Relaxed structures: amorphous SiO2/HfO2 with an oxide layer of 75% Zr and 25% V

Each slab has the added oxide between SiO2 below and HfO2 above. Learned potentials melted, quenched and relaxed it. DFT then relaxed only its middle, for up to 12 steps.

A slab (Hf24O113Si24V2Zr6), relaxed in r2SCAN:
169
Lattice="10.5 0 0 0 10.5 0 0 0 29" pbc="T T F"
O 6.755 5.609 5.091
O 3.919 6.022 5.081
O 9.316 6.219 5.098
O 10.026 8.776 5.097
O 8.464 3.611 5.265
O 1.366 6.71 5.263
O 8.96 0.891 5.48
Si 8.218 5.173 5.664
Si 10.4 7.28 5.665
O 2.693 2.35 5.778
O 5.055 3.831 5.832
Si 5.292 5.45 5.764
O 0.951 0.298 5.945
Si 9.948 10.167 5.947
Si 2.692 6.386 6.115
Si 8.991 2.382 6.184
Si 4.161 2.634 6.449
O 4.995 1.237 6.472
Si 1.38 1.749 6.543
O 0.071 2.704 6.457
O 3.12 7.67 7.009
O 5.401 6.365 7.131
O 5.299 9.043 7.083
O 2.547 5.173 7.208
O 8.339 5.241 7.283
O 10.437 7.407 7.296
O 9.418 9.768 7.446
O 8.08 2.36 7.538
Si 5.199 0.071 7.598
Si 4.609 7.704 7.666
O 3.86 3.095 7.972
O 1.715 1.569 8.107
O 6.625 0.3 8.306
Si 9.597 8.398 8.296
Si 3.162 4.442 8.536
O 3.906 0.121 8.577
O 8.208 7.57 8.565
Si 8.342 5.941 8.724
Si 7.608 1.499 8.818
O 4.592 7.888 9.228
Si 2.632 0.83 9.292
O 4.442 5.059 9.343
O 9.642 5.496 9.546
O 7.02 5.571 9.613
O 6.976 2.703 9.698
O 2.041 4.192 9.699
O 8.743 0.836 9.781
O 10.128 8.614 9.77
O 1.739 10.087 9.884
O 2.448 6.655 10.207
Si 5.645 5.279 10.423
Si 3.89 7.369 10.568
O 3.137 1.579 10.716
Si 1.989 5.245 10.942
Si 7.274 3.174 11.238
Si 9.476 5.455 11.165
O 5.087 6.547 11.285
Si 9.71 8.417 11.321
Si 1.96 9.347 11.299
Si 8.839 0.807 11.421
O 3.417 8.663 11.394
O 5.936 4.071 11.475
O 8.573 4.167 11.51
O 9.017 6.972 11.628
O 0.512 5.325 11.684
O 8.835 9.692 11.827
O 7.557 1.723 11.941
O 0.754 8.421 11.915
O 10.192 1.481 11.951
O 2.878 5.239 12.264
Si 2.774 1.511 12.351
O 2.054 10.496 12.441
O 1.724 2.644 12.741
O 3.688 1.197 13.722
V 0.162 2.089 13.689
Zr 1.877 6.317 13.706
O 7.305 4.222 13.959
O 2.762 8.052 13.985
O 9.014 1.565 14.153
O 0.038 6.856 14.456
Zr 2.361 9.868 14.54
O 0.933 0.921 14.594
O 0.208 3.56 14.664
O 2.574 5.286 15.15
O 6.116 0.512 15.312
O 5.083 3.475 15.383
V 6.714 4.163 15.427
Zr 7.987 0.833 15.62
Zr 4.474 1.632 15.781
O 1.024 9.104 15.935
O 8.546 9.322 16.097
Hf 1.397 4.105 16.167
Zr 10.158 7.62 16.185
O 3.294 10.321 16.243
O 7.536 2.774 16.28
O 7.072 5.649 16.258
O 2.582 2.466 16.59
O 0.745 5.955 16.936
O 8.016 0.729 17.833
O 5.347 1.501 17.802
O 8.673 7.433 17.819
Zr 7.53 9.168 17.843
Hf 1.909 9.668 17.754
O 0.422 3.593 17.968
O 0.56 0.733 18.079
O 6.08 7.749 18.081
O 8.376 4.247 18.203
O 5.824 4.305 18.235
O 2.822 4.511 18.236
O 0.627 8.053 18.176
Hf 7.221 5.892 18.329
Hf 7.165 2.608 18.371
O 3.191 8.127 18.386
Hf 2.025 6.373 18.529
Hf 1.98 2.353 18.583
O 2.964 0.452 18.89
Hf 9.8 4.144 19.605
Hf 4.783 7.769 19.645
O 8.6 9.4 19.568
Hf 9.81 0.648 19.657
Hf 4.706 0.977 19.662
Hf 4.435 4.408 19.655
Hf 9.811 7.726 19.709
O 8.69 2.38 19.785
O 3.471 2.653 19.934
O 8.702 6.014 19.889
O 0.733 6.033 20.026
O 3.492 6.188 19.978
O 5.635 9.633 19.999
O 6.028 2.516 20.145
O 5.98 6.096 20.087
O 0.683 2.467 20.189
O 0.608 9.555 20.199
O 4.774 0.801 21.787
O 10.025 0.806 21.784
O 4.778 4.302 21.787
O 10.028 4.307 21.786
O 4.78 7.807 21.79
O 10.031 7.8 21.787
O 2.049 0.801 21.98
O 7.299 0.802 21.983
O 2.053 4.302 21.982
O 7.303 4.303 21.981
O 2.058 7.801 21.981
O 7.305 7.8 21.983
Hf 0.935 2.552 22.268
Hf 6.185 2.553 22.27
Hf 0.937 6.052 22.271
Hf 6.189 6.051 22.271
Hf 0.938 9.55 22.267
Hf 6.186 9.55 22.272
Hf 3.521 0.8 23.369
Hf 8.77 0.802 23.368
Hf 3.521 4.299 23.371
Hf 8.772 4.302 23.37
Hf 3.524 7.8 23.372
Hf 8.774 7.801 23.371
O 4.812 2.551 23.739
O 10.062 2.554 23.737
O 4.815 6.049 23.74
O 10.066 6.051 23.742
O 4.815 9.553 23.744
O 10.064 9.554 23.735
O 2.372 2.549 23.797
O 7.622 2.553 23.798
O 2.374 6.052 23.8
O 7.625 6.051 23.8
O 2.373 9.55 23.796
O 7.624 9.55 23.797

A slab (Hf24O113Si24V2Zr6), relaxed in r2SCAN:
169
Lattice="10.5 0 0 0 10.5 0 0 0 29" pbc="T T F"
O 10.09 9.16 5.047
O 9.346 1.275 5.131
O 10.116 6.56 5.116
O 9.196 4.045 5.262
O 2.081 8.043 5.356
Si 0.441 7.893 5.628
O 7.469 5.895 5.797
Si 9.2 10.285 5.822
Si 9.087 5.543 5.907
O 4.703 9.292 5.946
O 7.614 9.796 5.919
O 5.853 1.203 6.113
Si 9.341 2.633 6.051
O 4.55 5.86 6.103
Si 3.198 8.731 6.428
Si 6.062 10.117 6.458
O 5.995 3.833 6.574
Si 6.083 5.442 6.57
O 8.076 2.392 7.031
O 0.166 2.857 6.954
O 2.293 9.936 7.022
Si 6.465 2.39 7.056
O 10.027 10.475 7.228
Si 3.392 6.002 7.304
O 0.282 7.858 7.269
O 1.754 5.787 7.371
O 9.614 5.577 7.484
O 3.493 7.612 7.581
Si 1.002 10.329 7.922
O 6.267 6.156 8.013
Si 0.398 6.431 8.08
O 6.15 9.936 8.075
O 3.85 4.76 8.274
O 1.461 1.271 8.503
Si 0.568 2.601 8.496
O 6.029 2.026 8.574
Si 5.183 5.462 9.131
O 1.377 3.812 9.179
Si 5.99 0.57 9.275
O 0.939 9.412 9.277
O 9.853 2.176 9.529
O 0.186 6.534 9.642
O 5.559 4.185 10.029
O 4.634 0.704 10.147
O 5.084 6.732 10.184
O 7.13 0.191 10.387
O 7.856 3.22 10.658
Si 1.433 3.98 10.798
Si 1.474 9.469 10.795
Si 9.357 2.788 10.935
O 3.094 9.382 10.884
Si 0.745 6.526 11.146
Si 6.684 4.144 11.178
O 1.973 5.471 11.172
O 10.355 4.017 11.25
O 7.182 5.673 11.372
Si 6.149 6.932 11.402
O 7.093 8.243 11.397
O 2.161 2.79 11.546
Si 4.084 10.491 11.5
O 0.871 0.2 11.644
O 1.067 8.056 11.553
Si 6.902 9.827 11.748
O 5.352 9.816 12.224
O 9.404 1.957 12.358
O 10.197 6.271 12.378
O 9.344 8.896 12.463
O 6.153 3.532 12.583
O 3.397 0.82 12.695
O 5.297 6.802 12.778
O 7.653 0.074 12.987
Zr 1.572 1.519 12.968
V 10.111 7.803 13.266
Si 8.704 1.133 13.599
O 1.25 3.205 14.148
O 1.06 8.395 14.131
Si 5.682 6.38 14.297
O 10.035 0.623 14.42
O 7.166 5.686 14.375
Zr 6.259 3.558 14.519
O 7.849 1.997 14.744
O 9.374 7.334 14.84
O 4.829 5.058 14.913
O 2.192 0.84 15.216
O 2.303 5.994 15.216
O 5.174 1.966 15.281
O 5.267 7.503 15.379
Hf 1.46 4.147 15.754
Zr 0.846 7.43 15.801
V 3.65 1.433 15.963
O 10.448 5.453 16.05
Hf 8.416 5.741 16.063
Zr 0.278 0.523 16.347
O 7.346 3.943 16.269
Hf 3.843 6.526 16.404
O 3.118 3.026 16.557
O 0.152 2.728 16.803
O 2.646 8.056 16.943
O 0.356 9.095 16.884
Hf 7.312 1.984 16.996
O 7.676 7.256 16.996
O 3.946 0.523 17.299
O 6.366 0.242 17.4
O 8.928 0.377 17.402
O 2.49 5.328 17.637
O 4.986 5.601 17.88
Zr 7.284 8.976 17.853
O 1.531 0.528 18.01
O 5.663 2.541 18.144
O 8.976 5.202 18.07
Zr 3.916 3.755 18.405
O 8.358 2.459 18.65
Hf 10.106 3.554 18.575
Hf 1.839 8.946 18.658
O 5.638 8.426 18.797
O 1.762 3.453 18.973
O 0.577 7.351 18.962
Hf 5.143 0.695 19.149
O 8.606 8.545 19.247
Hf 9.039 0.609 19.547
Hf 1.866 5.875 19.509
Hf 8.932 6.573 19.537
O 3.144 7.486 19.508
Hf 5.189 6.665 19.591
Hf 1.865 1.495 19.719
O 3.806 2.189 19.709
O 7.053 0.114 19.939
O 10.402 2.104 19.945
O 7.062 5.902 19.94
O 3.343 10.223 19.885
O 0.296 10.098 20.041
O 3.743 5.019 20.084
O 10.48 5.076 20.077
O 1.832 0.99 21.702
O 5.344 0.984 21.707
O 8.844 0.989 21.704
O 1.827 6.237 21.699
O 5.343 6.234 21.701
O 8.831 6.24 21.702
O 1.833 3.714 21.893
O 5.335 3.708 21.891
O 8.833 3.713 21.895
O 1.838 8.964 21.889
O 5.34 8.961 21.894
O 8.839 8.962 21.899
Hf 0.082 4.832 22.183
Hf 3.584 4.827 22.18
Hf 7.084 4.831 22.185
Hf 0.088 10.084 22.186
Hf 3.589 10.08 22.186
Hf 7.091 10.08 22.188
Hf 1.833 2.247 23.284
Hf 5.336 2.246 23.286
Hf 8.836 2.246 23.286
Hf 1.835 7.497 23.279
Hf 5.338 7.494 23.283
Hf 8.837 7.494 23.287
O 3.585 6.204 23.645
O 0.089 0.956 23.66
O 3.586 0.955 23.653
O 7.092 0.956 23.657
O 0.083 3.398 23.713
O 3.585 3.396 23.711
O 7.082 3.397 23.715
O 0.082 6.206 23.655
O 7.086 6.205 23.659
O 0.091 8.647 23.713
O 3.586 8.644 23.711
O 7.086 8.646 23.716

A slab (Hf24O113Si24V2Zr6), relaxed in r2SCAN:
169
Lattice="10.5 0 0 0 10.5 0 0 0 29" pbc="T T F"
O 8.869 8.301 5.049
O 10.175 5.834 5.171
O 0.759 0.532 5.307
O 6.502 7.397 5.297
O 6.655 10.052 5.299
O 6.299 2.237 5.436
O 0.396 3.266 5.352
O 8.28 4 5.451
O 0.887 8.255 5.611
Si 10.03 7.358 5.737
Si 7.415 8.677 5.694
Si 9.808 4.388 5.845
O 5.803 4.938 5.848
Si 6.811 3.659 6.042
Si 0.844 1.93 6.157
Si 6.358 0.833 6.281
Si 0.954 9.727 6.293
Si 6.037 6.415 6.492
O 2.39 1.992 6.72
O 4.859 0.7 6.997
O 2.43 9.941 6.961
O 4.779 7.23 7.134
O 7.738 0.859 7.179
O 9.678 7.114 7.3
O 7.6 8.695 7.336
O 10.159 9.803 7.314
Si 3.263 0.778 7.431
O 10.222 1.77 7.357
O 9.866 4.404 7.46
O 6.827 3.411 7.639
O 7.197 6.24 7.65
Si 9.21 0.554 7.826
Si 8.287 7.394 8.069
O 2.878 5.903 8.201
O 4.265 3.652 8.458
Si 3.914 7.117 8.477
O 1.478 3.885 8.747
Si 5.791 3.209 8.905
O 3.105 0.697 9.034
Si 10.408 4.251 8.96
Si 2.948 4.471 8.971
O 3.391 8.513 9.096
O 9.073 0.398 9.386
O 5.872 1.712 9.559
O 5.017 6.568 9.627
O 8.586 7.742 9.595
O 9.906 5.557 9.819
O 9.887 3.058 9.905
Si 3.261 9.879 9.99
O 6.154 4.194 10.105
O 3.058 4.638 10.574
Si 8.889 6.526 10.634
Si 5.884 5.675 10.679
Si 8.671 0.199 10.92
Si 5.838 0.764 10.898
O 4.578 10.237 10.864
O 7.396 6.098 11.044
O 1.982 9.679 10.956
O 7.127 10.258 10.982
Si 10.113 2.528 11.411
O 0.856 1.463 11.519
O 9.84 9.778 11.58
O 8.773 1.637 11.674
Si 0.846 10.368 11.877
O 9.563 6.993 12.004
O 5.087 5.625 12.101
O 5.832 1.703 12.222
V 3.406 5.059 12.235
O 10.299 3.644 12.545
O 2.481 6.245 12.733
O 3.162 3.651 13.223
O 1.129 10.148 13.454
Si 9.331 7.13 13.578
Si 6.567 1.897 13.667
O 7.62 3.109 13.825
O 7.4 0.542 14.029
O 0.27 7.546 14.19
O 8.171 8.118 14.15
O 8.824 5.724 14.292
Zr 9.425 3.649 14.389
O 5.402 2.121 14.789
Zr 2.022 3.096 14.754
O 0.242 1.996 14.932
O 0.845 4.718 15.011
Zr 7.722 9.654 15.353
Zr 0.958 10.444 15.368
O 2.707 0.978 15.52
O 3.192 6.298 15.537
Zr 1.075 6.671 15.727
O 5.986 6.059 15.811
O 9.582 9.934 16.145
Hf 8.06 6.23 16.227
Zr 4.515 1.308 16.313
O 3.014 3.494 16.332
O 5.927 10.276 16.269
O 9.019 4.139 16.363
O 1.796 8.688 16.363
V 4.506 6.41 16.539
O 9.842 6.981 16.701
O 7.394 8.155 16.869
O 4.442 7.968 17.269
O 1.002 0.111 17.96
O 4.417 2.414 18.005
O 4.228 5.337 17.959
O 1.177 5.389 17.979
O 7.827 0.042 18.126
O 7.97 5.442 18.093
Hf 6.141 9.253 18.149
Hf 9.789 4.179 18.202
Hf 9.629 9.354 18.223
O 4.257 10.35 18.157
O 0.922 2.859 18.277
Hf 2.773 3.739 18.313
Hf 2.529 9.114 18.269
O 0.702 8.204 18.886
O 9.112 2.674 19.295
O 6.014 7.554 19.337
O 8.59 8.149 19.355
O 2.967 7.584 19.548
Hf 1.009 1.265 19.632
Hf 4.498 1.261 19.713
Hf 7.799 1.274 19.747
Hf 4.534 6.277 19.749
Hf 1.148 6.455 19.694
Hf 7.759 6.452 19.753
O 6.176 2.301 19.903
O 2.76 2.379 19.905
O 9.758 0.051 20.033
O 9.783 5.401 20.018
O 2.72 5.071 20.142
O 6.101 10.235 20.092
O 2.524 10.336 20.102
O 6.153 5.175 20.269
O 0.919 1.026 21.814
O 4.423 1.021 21.813
O 7.927 1.024 21.817
O 0.923 6.276 21.826
O 4.425 6.271 21.823
O 7.93 6.274 21.822
O 0.926 3.749 22.022
O 4.422 3.745 22.011
O 7.928 3.748 22.017
O 0.927 8.996 22.014
O 4.428 8.994 22.008
O 7.931 8.996 22.011
Hf 2.676 4.863 22.309
Hf 6.175 4.862 22.303
Hf 9.677 4.865 22.31
Hf 2.677 10.111 22.293
Hf 6.179 10.112 22.297
Hf 9.678 10.115 22.3
Hf 0.924 2.273 23.404
Hf 4.423 2.273 23.399
Hf 7.925 2.276 23.404
Hf 0.928 7.529 23.409
Hf 4.429 7.527 23.403
Hf 7.93 7.528 23.404
O 2.673 0.98 23.765
O 6.174 0.981 23.77
O 9.675 0.983 23.774
O 2.677 3.422 23.836
O 6.172 3.422 23.826
O 9.674 3.424 23.836
O 2.677 6.234 23.78
O 6.18 6.232 23.774
O 9.677 6.235 23.784
O 2.68 8.677 23.827
O 6.178 8.674 23.825
O 9.678 8.679 23.831

A slab (Hf24O113Si24V2Zr6), relaxed in r2SCAN:
169
Lattice="10.5 0 0 0 10.5 0 0 0 29" pbc="T T F"
O 4.819 0.511 5.074
O 2.461 5.691 5.238
O 5.513 8.206 5.226
O 1.726 8.403 5.341
O 7.354 10.024 5.342
O 10.147 10.12 5.314
O 2.208 0.648 5.402
O 3.628 3.132 5.428
O 5.112 5.533 5.415
O 7.657 6.452 5.379
O 10.402 6.494 5.608
Si 5.764 9.775 5.669
Si 3.611 1.467 5.751
Si 3.704 4.766 5.84
Si 6.106 6.777 5.818
Si 1.202 9.896 5.821
Si 1.471 6.856 5.875
Si 8.765 9.824 6.159
Si 8.962 6.721 6.35
O 8.879 8.307 6.755
O 8.666 0.412 7.348
O 5.441 9.821 7.276
O 3.866 1.414 7.351
O 6.324 6.992 7.423
O 1.096 9.805 7.425
O 8.414 3.063 7.496
O 3.632 4.993 7.461
O 1.766 6.825 7.484
O 8.94 5.704 7.629
Si 7.987 1.631 8.145
Si 5.03 0.634 8.168
O 6.371 1.542 8.218
Si 3.048 6.274 8.306
Si 8.961 4.293 8.426
O 4.09 7.516 8.504
O 1.206 1.393 8.785
O 0.04 3.918 8.787
Si 5.642 7.204 8.827
Si 1.036 10.248 9.014
O 9.056 1.807 9.407
O 6.43 8.482 9.387
Si 0.127 2.409 9.479
O 4.536 0.105 9.638
O 1.856 8.981 9.631
O 8.145 4.656 9.766
O 5.827 5.923 9.834
O 2.481 6.293 9.851
O 0.011 10.415 10.29
Si 2.26 7.747 10.628
Si 7.162 5.53 10.735
Si 7.111 8.569 10.836
O 8.336 9.556 10.892
O 0.616 2.553 11.016
Si 4.492 9.819 11.097
O 7.662 7.059 11.161
O 3.683 8.37 11.21
Si 9.368 0.164 11.42
O 5.965 9.388 11.656
O 8.623 1.562 11.831
O 1.248 7.391 11.85
O 7.063 4.588 12.023
O 3.943 0.316 12.226
Si 0.721 3.302 12.428
O 1.719 4.562 12.445
O 9.835 4.105 12.799
O 9.991 10.155 12.861
Zr 8.022 3.075 13.035
Zr 0.619 6.028 13.214
O 6.087 7.462 13.314
O 1.08 2.252 13.631
O 8.996 6.718 13.567
O 6.114 2.687 13.741
O 4.598 5.028 13.871
V 7.601 7.534 14.071
Zr 4.154 0.345 14.207
O 3.627 2.517 14.174
Zr 4.221 7.001 14.187
Si 9.326 10.425 14.302
O 8.54 1.338 14.436
Si 4.917 3.573 14.409
O 2.27 6.359 14.384
O 8.052 9.242 14.511
O 3.449 8.999 14.65
Si 2.124 2.331 14.884
O 8.061 3.798 15.141
O 5.713 0.542 15.305
O 0.098 5.387 15.256
O 2.375 0.791 15.413
O 7.219 6.785 15.515
O 10.209 9.941 15.571
Zr 7.005 1.993 15.909
O 1.902 3.519 15.898
O 5.285 3.527 15.989
Zr 8.791 5.476 16.032
O 4.568 6.953 16.035
Hf 1.909 5.528 16.279
Hf 2.193 9.342 16.399
O 1.495 7.486 16.66
Hf 8.414 9.303 16.725
O 9.316 7.391 16.813
O 8.005 0.682 17.014
O 3.745 9.101 17.597
O 3.429 5.293 17.689
O 6.766 8.642 17.844
O 3.68 2.273 17.949
O 6.689 2.64 17.906
Hf 5.09 7.431 17.909
O 8.82 4.866 17.965
Hf 4.937 3.794 18.099
O 0.826 5.465 18.185
O 6.134 5.662 18.161
O 1.299 9.406 18.193
Hf 0.11 7.695 18.385
O 9.762 2.413 18.533
O 9.303 9.381 18.522
V 10.206 3.963 19.002
Hf 7.81 2.191 19.5
O 3.797 7.298 19.474
Hf 2.599 5.569 19.579
Hf 7.604 5.637 19.605
O 8.991 7.148 19.62
Hf 2.782 9.263 19.618
Hf 2.992 1.867 19.749
Hf 7.741 8.926 19.691
O 4.072 0.246 19.893
O 3.849 3.967 19.885
O 7.128 0.392 20.008
O 1.228 3.818 19.999
O 1.53 0.479 20.13
O 6.605 3.796 20.091
O 1.325 7.378 20.056
O 6.488 7.362 20.136
O 9.119 4.075 20.264
O 2.522 2.125 21.753
O 7.774 2.125 21.771
O 2.517 5.623 21.752
O 7.77 5.628 21.77
O 2.523 9.138 21.754
O 7.778 9.135 21.771
O 5.248 2.127 21.963
O 10.492 2.125 21.957
O 5.244 5.629 21.957
O 10.489 5.624 21.954
O 5.249 9.13 21.962
O 10.495 9.127 21.959
Hf 1.109 0.377 22.239
Hf 1.106 3.875 22.237
Hf 1.104 7.376 22.235
Hf 6.364 0.378 22.256
Hf 6.36 3.877 22.253
Hf 6.359 7.378 22.254
Hf 3.769 2.126 23.344
Hf 3.768 5.626 23.341
Hf 3.772 9.13 23.342
Hf 9.026 2.122 23.354
Hf 9.024 5.623 23.353
Hf 9.028 9.125 23.354
O 2.478 0.382 23.715
O 7.732 0.377 23.732
O 2.475 3.878 23.71
O 7.728 3.876 23.727
O 2.475 7.379 23.704
O 7.729 7.377 23.727
O 4.918 0.377 23.776
O 10.176 0.374 23.774
O 4.915 3.88 23.771
O 10.171 3.874 23.771
O 4.914 7.377 23.772
O 10.171 7.371 23.769

A slab (Hf24O113Si24V2Zr6), relaxed in r2SCAN:
169
Lattice="10.5 0 0 0 10.5 0 0 0 29" pbc="T T F"
O 3.032 5.545 5.025
O 3.666 2.724 5.101
O 1.016 7.548 5.059
O 10.329 9.98 5.25
O 8.821 7.913 5.326
O 6.169 8.656 5.45
O 4.324 0.111 5.486
O 1.853 0.997 5.633
O 9.912 2.078 5.746
O 6.963 6.157 5.69
Si 2.386 6.914 5.707
O 3.54 8.05 5.687
Si 10.304 8.427 5.728
Si 3.625 4.202 5.791
Si 3.38 1.358 5.953
Si 7.364 7.682 5.993
Si 4.714 9.126 6.031
Si 0.332 0.782 6.068
O 7.902 3.769 6.178
O 5.187 4.408 6.158
O 10.488 4.592 6.47
Si 6.7 4.818 6.536
Si 9.413 3.357 6.613
O 2.556 3.998 7.014
O 1.871 6.428 7.19
Si 1.29 4.928 7.426
O 10.494 8.426 7.358
O 3.558 1.579 7.56
O 7.48 7.823 7.593
O 4.841 9.188 7.632
O 0.295 0.471 7.672
O 6.757 5.049 8.147
O 9.469 2.91 8.174
Si 10.331 9.633 8.447
O 4.723 3.605 8.774
O 8.738 9.778 8.825
Si 3.874 2.148 9.016
O 1.206 4.579 8.995
Si 7.704 8.536 9.047
Si 4.672 9.593 9.184
Si 6.171 4.186 9.376
O 9.27 5.248 9.483
O 4.609 0.706 9.581
Si 9.091 3.623 9.572
O 0.833 9.653 9.711
O 7.492 3.284 9.841
O 3.353 8.773 9.761
O 6.241 9.111 9.774
O 2.523 2.462 9.865
O 0.821 7.194 9.876
O 8.548 7.593 10.07
Si 1.363 3.561 10.264
Si 9.829 6.555 10.296
Si 1.78 8.483 10.317
O 10.299 3.014 10.507
O 5.725 5.043 10.659
O 1.724 4.306 11.638
O 10.043 6.148 11.812
O 1.9 8.547 11.93
O 4.694 3.132 12.192
Si 5.58 4.482 12.181
Zr 6.218 9.942 12.289
O 7.803 0.51 12.552
O 4.711 0.613 12.62
O 5.648 7.999 12.641
O 7.033 4.253 12.801
O 10.442 10.284 12.985
Zr 0.498 4.981 13.099
O 4.798 5.588 13.062
Si 4.366 2.032 13.351
O 9.683 3.484 13.371
V 1.148 9.243 13.422
O 2.777 2.134 13.73
Zr 9.203 1.417 13.835
Si 5.5 6.869 13.768
O 9.509 6.006 14.244
O 6.249 9.642 14.326
Zr 8.113 4.527 14.443
O 0.569 8.076 14.424
O 2.223 10.197 14.455
O 6.901 6.522 14.568
O 5.173 2.261 14.724
O 1.586 5.631 14.828
Si 1.976 1.277 14.865
O 0.423 1.616 14.876
O 7.935 2.45 15.043
O 4.564 6.969 15.163
O 8.649 10.361 15.285
V 7.137 9.79 15.69
O 6.478 4.457 15.938
Zr 10.442 6.56 15.944
O 9.366 4.672 16.25
Hf 3.045 6.051 16.162
O 2.603 1.527 16.342
Hf 6.34 2.486 16.343
O 6.226 0.394 16.637
Zr 6.282 6.322 16.599
O 2.847 4.139 16.814
O 6.823 8.35 16.752
O 9.595 8.083 16.853
O 2.178 7.633 16.968
Si 3.115 2.675 17.363
O 4.564 5.97 17.643
O 4.693 2.377 17.713
O 0.484 5.603 17.925
O 7.748 2.897 17.956
O 7.725 5.777 18.021
O 0.859 0.029 18.124
Hf 9.226 4.332 18.163
O 8.001 0.171 18.269
Hf 9.62 9.36 18.346
O 4.295 10.019 18.375
Hf 2.413 9.129 18.465
Hf 6.301 9.395 18.537
O 2.532 2.312 18.884
O 5.782 7.613 19.31
O 0.548 8.269 19.294
O 8.135 8.416 19.346
O 9.868 2.696 19.385
Hf 4.476 1.283 19.648
Hf 7.936 1.638 19.638
O 2.897 7.6 19.631
Hf 0.854 1.299 19.726
Hf 4.334 6.168 19.691
Hf 1.003 6.389 19.691
Hf 7.595 6.606 19.831
O 6.085 2.345 19.942
O 9.496 5.516 20.082
O 2.536 0.052 20.211
O 9.665 0.183 20.214
O 2.597 5.154 20.189
O 6.088 10.43 20.219
O 6.074 5.275 20.277
O 0.839 1.226 21.859
O 4.347 1.228 21.854
O 7.849 1.222 21.863
O 0.836 6.474 21.859
O 4.345 6.473 21.855
O 7.841 6.473 21.859
O 0.84 3.949 22.048
O 7.84 3.945 22.048
O 4.343 3.952 22.048
O 4.348 9.203 22.039
O 0.844 9.201 22.05
O 7.85 9.198 22.05
Hf 2.59 5.069 22.341
Hf 6.094 5.07 22.342
Hf 9.589 5.068 22.341
Hf 2.597 10.321 22.337
Hf 6.1 10.321 22.337
Hf 9.597 10.321 22.348
Hf 0.842 2.485 23.44
Hf 4.344 2.486 23.437
Hf 7.842 2.484 23.444
Hf 0.841 7.735 23.439
Hf 4.344 7.738 23.432
Hf 7.843 7.733 23.441
O 2.598 1.197 23.805
O 6.095 1.197 23.806
O 9.597 1.196 23.82
O 2.592 6.449 23.805
O 6.094 6.447 23.811
O 9.591 6.444 23.811
O 2.591 3.638 23.868
O 6.092 3.639 23.872
O 9.591 3.636 23.868
O 2.597 8.888 23.862
O 6.092 8.889 23.863
O 9.594 8.886 23.875
